Relaxed surfaces of FeAlMn4K2O12 (C2/m)

Miller indices refer to the conventional cell with roughly a = 5.0 Å, b = 8.6 Å, c = 13.3 Å, beta = 104.7°. A slab's termination, or an adsorbate's site, needn't be the most stable one. Unless it was free, the lattice is the bulk crystal's, which may come from another functional.

A (001) slab (2 Al, 2 Fe, 4 K, 8 Mn and 24 O atoms, net moment 14 μB), relaxed in r2SCAN+U with the first 14 atoms held:
40
Lattice="4.9781 0 0 0 8.5998 0 0 0 28.4223" pbc="T T F"
O 3.342 0 11.942
O 0.84 1.427 11.938
O 3.329 2.873 11.938
O 0.853 4.3 11.942
O 3.329 5.726 11.938
O 0.84 7.173 11.938
K 0 0 14.178
K 2.49 4.3 14.178
O 1.602 0 16.405
O 4.22 1.497 16.403
O 1.731 2.803 16.403
O 4.091 4.3 16.405
O 1.731 5.797 16.403
O 4.22 7.103 16.403
K 3.347 0 8.06
O 0.016 0 10.01
O 2.509 1.418 10.015
O 0.012 2.858 10.024
O 2.492 4.3 10.022
O 0.012 5.742 10.024
O 2.509 7.181 10.015
Al 4.164 4.3 10.949
Al 1.675 0 11.006
Mn 4.167 1.447 10.996
Mn 1.67 2.873 10.962
Mn 1.67 5.727 10.962
Mn 4.167 7.153 10.996
Mn 0.859 1.428 17.418
Mn 3.343 2.853 17.394
Fe 0.856 4.3 17.357
Mn 3.343 5.746 17.394
Mn 0.859 7.171 17.418
Fe 3.343 0 17.465
O 0.119 0 18.405
O 2.477 1.516 18.409
O 4.96 2.812 18.412
O 2.588 4.3 18.414
O 4.96 5.787 18.412
O 2.477 7.084 18.409
K 4.236 4.3 20.35

A (132) slab (5 Al, 5 Fe, 10 K, 20 Mn and 60 O atoms, net moment 35 μB), relaxed in r2SCAN+U:
100
Lattice="8.6166 0 0 2.9116 14.4744 0 0 0 25.0162" pbc="T T F"
O 5.64 12.076 7.662
O 8.753 12.076 7.734
O 8.598 4.908 7.816
O 2.889 4.913 7.862
O 5.771 4.872 7.897
O 2.912 12.045 7.869
K 7.165 2.532 8.037
K 4.274 9.714 8.064
Fe 7.196 13.086 8.107
Mn 10.098 13.15 8.202
Mn 4.331 13.172 8.2
O 8.599 0.002 8.275
Al 1.435 5.918 8.296
Mn 4.308 5.947 8.271
Mn 7.211 5.974 8.27
O 2.815 0.018 8.401
O 5.814 0.042 8.39
O 5.745 7.27 8.445
O 8.664 7.246 8.467
O 2.88 7.267 8.459
O 4.397 13.139 10.023
O 10.034 13.138 10.025
O 4.324 5.962 10.104
O 7.191 5.977 10.102
O 7.229 13.175 10.097
Fe 8.619 0.076 10.244
O 1.462 5.951 10.153
K 8.661 10.748 10.198
K 2.934 3.54 10.255
Mn 2.882 7.224 10.348
Mn 8.652 7.22 10.342
Al 5.765 7.273 10.311
Mn 5.804 14.435 10.271
Mn 8.641 14.447 10.272
O 4.305 1.194 10.482
O 1.532 1.272 10.606
O 7.094 1.282 10.581
O 10.071 8.449 10.612
O 4.318 8.462 10.592
O 7.222 8.466 10.605
O 5.775 7.145 12.213
O 5.72 14.318 12.197
O 8.726 14.332 12.196
O 2.899 7.148 12.256
O 8.63 7.139 12.252
O 2.919 14.387 12.271
Mn 1.447 1.135 12.517
Fe 4.314 1.139 12.508
Mn 7.181 1.143 12.5
K 7.244 4.765 12.539
Mn 4.334 8.376 12.504
Mn 7.206 8.377 12.512
Al 10.078 8.377 12.508
K 4.296 11.988 12.477
O 8.62 2.366 12.745
O 2.814 2.421 12.82
O 5.819 2.435 12.819
O 2.909 9.614 12.764
O 5.765 9.608 12.803
O 8.641 9.605 12.761
O 1.534 0.997 14.435
O 7.096 1.007 14.41
O 4.318 8.287 14.411
O 7.221 8.291 14.424
O 10.085 8.304 14.404
O 4.323 1.085 14.534
Mn 2.899 2.306 14.744
Mn 5.735 2.318 14.746
Mn 2.887 9.533 14.674
Al 5.775 9.48 14.705
Mn 8.657 9.529 14.669
Fe 8.626 2.203 14.773
K 2.878 6.005 14.818
K 8.605 13.213 14.761
O 4.311 3.578 14.919
O 4.348 10.776 14.914
O 7.215 10.791 14.912
O 10.078 10.802 14.863
O 1.505 3.615 14.991
O 7.143 3.614 14.993
O 2.876 9.507 16.549
O 2.814 2.237 16.627
O 5.813 2.26 16.616
O 5.794 9.483 16.571
O 8.66 9.486 16.557
O 8.646 2.277 16.741
Mn 4.328 10.779 16.746
Mn 7.231 10.806 16.746
Al 10.104 10.835 16.72
Mn 1.441 3.603 16.815
Mn 7.208 3.581 16.816
Fe 4.343 3.667 16.909
K 7.266 7.039 16.952
K 4.374 14.221 16.98
O 8.628 4.708 17.147
O 5.769 11.881 17.119
O 2.942 11.845 17.2
O 8.651 11.84 17.154
O 2.787 4.677 17.282
O 5.9 4.677 17.354

A (001) slab (1 Al, 1 Fe, 2 K, 4 Mn and 12 O atoms, net moment 7.8 μB), relaxed in r2SCAN+U with the first 7 atoms held:
20
Lattice="4.9683 0 0 -2.4744 4.3083 0 0 0 26.1966" pbc="T T F"
Mn 3.316 0.014 10.979
Al 0.838 1.448 10.979
Mn -1.639 2.882 10.979
O 1.656 0.013 11.938
O -0.814 1.442 11.938
O 1.675 2.893 11.942
K 0 0 14.178
K 1.679 2.9 8.014
O 0.01 0.017 9.985
O 2.479 1.453 9.988
O 0.025 2.873 9.988
O 3.347 0.108 16.304
O 0.843 1.456 16.277
O -1.573 2.957 16.304
Mn 1.7 0.09 17.298
Mn -0.768 1.519 17.298
Fe 1.711 2.955 17.389
O 0.102 0.176 18.273
O 2.57 1.467 18.262
O -0.008 2.96 18.262

A (10-2) slab (5 Al, 5 Fe, 10 K, 20 Mn and 60 O atoms, net moment 35 μB), relaxed in r2SCAN+U:
100
Lattice="8.5998 0 0 0 14.461 0 0 0 25.0492" pbc="T T F"
O 1.525 1.253 7.668
O 7.075 1.253 7.668
O 1.427 8.416 7.827
O 7.173 8.416 7.827
O 4.3 1.292 7.895
O 4.3 8.464 7.937
K 0 3.629 8.047
K 0 10.812 8.013
Fe 0 0.234 8.136
Mn 2.872 0.176 8.184
Mn 5.728 0.176 8.184
Al 0 7.408 8.321
Mn 2.849 7.372 8.267
Mn 5.75 7.372 8.267
O 4.3 13.353 8.279
O 1.479 13.265 8.391
O 7.121 13.265 8.391
O 1.394 6.058 8.464
O 4.3 6.093 8.455
O 7.206 6.058 8.464
O 2.805 0.199 10.013
O 5.794 0.199 10.013
O 0 0.132 10.115
O 2.865 7.364 10.106
O 5.735 7.364 10.106
O 0 7.357 10.172
Fe 4.3 13.273 10.243
K 4.3 2.557 10.271
Mn 1.427 6.091 10.349
Al 4.3 6.078 10.322
Mn 7.173 6.091 10.349
K 4.3 9.765 10.303
Mn 1.424 13.333 10.272
Mn 7.176 13.333 10.272
O 0 12.108 10.481
O 0 4.862 10.609
O 2.867 4.867 10.619
O 5.733 4.867 10.619
O 2.793 12.04 10.613
O 5.807 12.04 10.613
O 4.3 6.186 12.243
O 1.49 13.473 12.191
O 7.109 13.473 12.191
O 1.428 6.186 12.254
O 7.171 6.186 12.254
O 4.3 13.409 12.292
K 0 1.342 12.497
Al 0 4.955 12.525
Mn 2.863 4.955 12.525
Mn 5.737 4.955 12.525
Fe 0 12.186 12.525
Mn 2.859 12.186 12.525
Mn 5.741 12.186 12.525
K 0 8.569 12.553
O 1.428 3.724 12.795
O 4.3 3.724 12.806
O 7.171 3.724 12.795
O 4.3 10.963 12.758
O 1.49 10.898 12.858
O 7.109 10.898 12.858
O 0 5.049 14.44
O 2.867 5.043 14.431
O 5.733 5.043 14.431
O 2.793 12.331 14.436
O 5.807 12.331 14.436
O 0 12.264 14.568
K 4.3 0.146 14.746
Mn 1.427 3.82 14.7
Al 4.3 3.832 14.727
Mn 7.173 3.82 14.7
K 4.3 7.354 14.778
Mn 1.424 11.039 14.777
Mn 7.176 11.039 14.777
Fe 4.3 11.099 14.806
O 2.865 2.547 14.944
O 5.735 2.547 14.944
O 0 2.554 14.878
O 0 9.778 14.934
O 2.805 9.711 15.037
O 5.794 9.711 15.037
O 4.3 3.818 16.594
O 1.394 3.853 16.585
O 7.206 3.853 16.585
Al 0 2.502 16.729
O 1.479 11.106 16.659
O 7.121 11.106 16.659
Mn 2.849 2.539 16.782
Mn 5.75 2.539 16.782
O 4.3 11.019 16.77
Fe 0 9.677 16.913
Mn 2.872 9.735 16.865
Mn 5.728 9.735 16.865
K 0 6.281 17.003
K 0 13.559 17.036
O 4.3 1.447 17.112
O 1.427 1.494 17.223
O 7.173 1.494 17.223
O 4.3 8.619 17.155
O 1.525 8.657 17.381
O 7.075 8.657 17.381

A (11-4) slab (4 Al, 4 Fe, 8 K, 16 Mn and 48 O atoms, net moment 28.4 μB), relaxed in r2SCAN+U with the first 34 atoms held:
80
Lattice="4.9683 0 0 1.6377 19.2608 0 0 0 28.5234" pbc="T T F"
O 2.437 3.903 12.148
O 3.337 13.502 12.112
Mn 1.693 2.159 12.36
Mn 2.512 11.789 12.36
O 0.822 0.473 12.523
O 1.679 10.082 12.598
K 4.151 16.071 12.816
K 3.353 6.436 12.865
O 5.826 12.425 13.084
O 5.045 2.773 13.159
Mn 4.174 1.087 13.322
Mn 4.992 10.717 13.322
O 5.067 18.604 13.534
O 4.167 9.004 13.569
O 2.554 1.813 14.023
O 3.332 11.359 14.035
Fe 1.696 0.02 14.279
Al 2.515 9.65 14.279
O 1.698 7.941 14.524
O 2.476 17.487 14.536
O 4.931 0.696 15.025
O 5.831 10.295 14.989
Mn 5.006 8.583 15.237
Mn 5.825 18.213 15.237
O 4.954 16.527 15.4
O 4.173 6.875 15.475
K 0.879 3.229 15.742
K 1.677 12.864 15.694
O 3.351 9.218 15.961
O 4.208 18.827 16.036
Mn 2.518 7.511 16.199
Mn 3.337 17.141 16.199
O 1.693 5.798 16.447
O 2.593 15.397 16.411
O 3.3 5.873 7.806
Fe 1.687 6.291 8.512
O 0.812 4.611 8.752
O 1.575 14.354 8.817
O 5.134 7.115 9.144
Mn 4.187 5.477 9.367
Mn 4.996 14.745 9.562
O 3.31 3.739 9.658
O 4.126 13.168 9.737
K 4.981 0.296 9.975
K 5.659 9.46 10.141
O 3.477 15.535 10.179
O 2.563 6.036 10.261
Mn 1.697 4.32 10.419
Mn 2.507 13.927 10.398
O 0.943 2.561 10.67
O 1.658 12.194 10.704
O 5.056 5.067 11.113
O 5.823 14.547 11.19
Fe 4.181 3.333 11.386
Al 4.986 12.8 11.447
O 3.326 1.44 11.66
O 4.162 11.123 11.65
O 0.851 8.168 16.909
O 1.725 17.874 16.905
Fe 5.833 16.109 17.123
Al 5.006 6.387 17.178
O 4.159 4.74 17.404
O 4.961 14.227 17.39
O 3.355 7.135 17.844
O 4.114 16.694 17.896
Mn 2.521 5.425 18.112
Mn 3.345 14.91 18.168
O 1.667 3.705 18.28
O 2.368 13.303 18.339
K 3.622 0.309 18.476
K 4.17 9.424 18.55
O 0.873 6.023 18.822
O 1.764 15.627 18.922
Mn 5.823 14.083 18.985
Mn 5.001 4.258 19.184
O 3.953 2.644 19.462
O 4.279 14.453 19.742
O 3.381 5.097 19.782
Al 2.516 3.529 19.893
O 1 3.788 20.691

A (001) slab (4 Al, 4 Fe, 8 K, 16 Mn and 48 O atoms, net moment 28 μB), relaxed in r2SCAN+U with the first 28 atoms held:
80
Lattice="8.6166 0 0 0.0225 9.9366 0 0 0 28.4223" pbc="T T F"
O 0.016 1.656 11.938
O 2.897 1.668 11.942
O 5.754 1.667 11.938
O 4.33 4.14 11.938
O 1.451 4.151 11.938
O 7.211 4.152 11.942
O 0.028 6.624 11.938
O 2.908 6.636 11.942
O 5.765 6.636 11.938
O 1.462 9.12 11.938
O 4.341 9.108 11.938
O 7.222 9.12 11.942
K 0 0 14.178
K 4.314 2.484 14.178
K 0.012 4.969 14.178
K 4.326 7.453 14.178
O 1.388 0.799 16.405
O 4.404 0.809 16.403
O 7.213 0.919 16.403
O 0.102 3.293 16.403
O 5.702 3.283 16.405
O 2.91 3.403 16.403
O 1.399 5.768 16.405
O 4.416 5.777 16.403
O 7.224 5.887 16.403
O 0.113 8.261 16.403
O 5.713 8.252 16.405
O 2.922 8.372 16.403
K 2.884 3.387 8.007
K 7.22 9.065 8.051
O 0.004 0.004 10.009
O 2.888 0.017 10.018
O 5.766 0 10.014
O 1.471 2.498 10.014
O 4.308 2.499 10.012
O 7.2 2.484 10.023
O 0.023 4.969 10.018
O 2.892 4.962 10.02
O 5.765 4.975 10.02
O 1.459 7.464 10.023
O 4.342 7.459 10.022
O 7.209 7.471 10.019
Al 1.453 0.834 10.959
Mn 4.317 0.827 10.968
Mn 7.193 0.848 10.995
Mn 0.014 3.321 10.965
Mn 2.89 3.325 11.035
Al 5.768 3.322 10.958
Al 1.465 5.811 10.964
Mn 4.342 5.811 10.968
Mn 7.205 5.797 10.961
Mn 0.043 8.279 10.997
Mn 2.903 8.285 10.959
Al 5.775 8.286 11.004
Mn 0.032 1.67 17.417
Fe 2.89 1.665 17.443
Mn 5.774 1.664 17.353
Mn 1.472 4.142 17.392
Mn 4.344 4.161 17.417
Fe 7.209 4.158 17.436
Mn 0.029 6.646 17.391
Fe 2.916 6.641 17.365
Mn 5.784 6.64 17.425
Mn 1.481 9.127 17.422
Mn 4.347 9.116 17.416
Fe 7.223 9.11 17.435
O 0.092 0.058 18.407
O 5.699 0.066 18.409
O 7.195 2.41 18.414
O 1.393 2.547 18.408
O 4.423 2.532 18.414
O 2.899 4.909 18.415
O 0.112 5.025 18.416
O 5.705 5.013 18.412
O 7.228 7.378 18.409
O 1.409 7.496 18.409
O 4.409 7.503 18.403
O 2.922 9.869 18.411
K 5.78 1.614 20.419
K 1.538 5.894 20.357
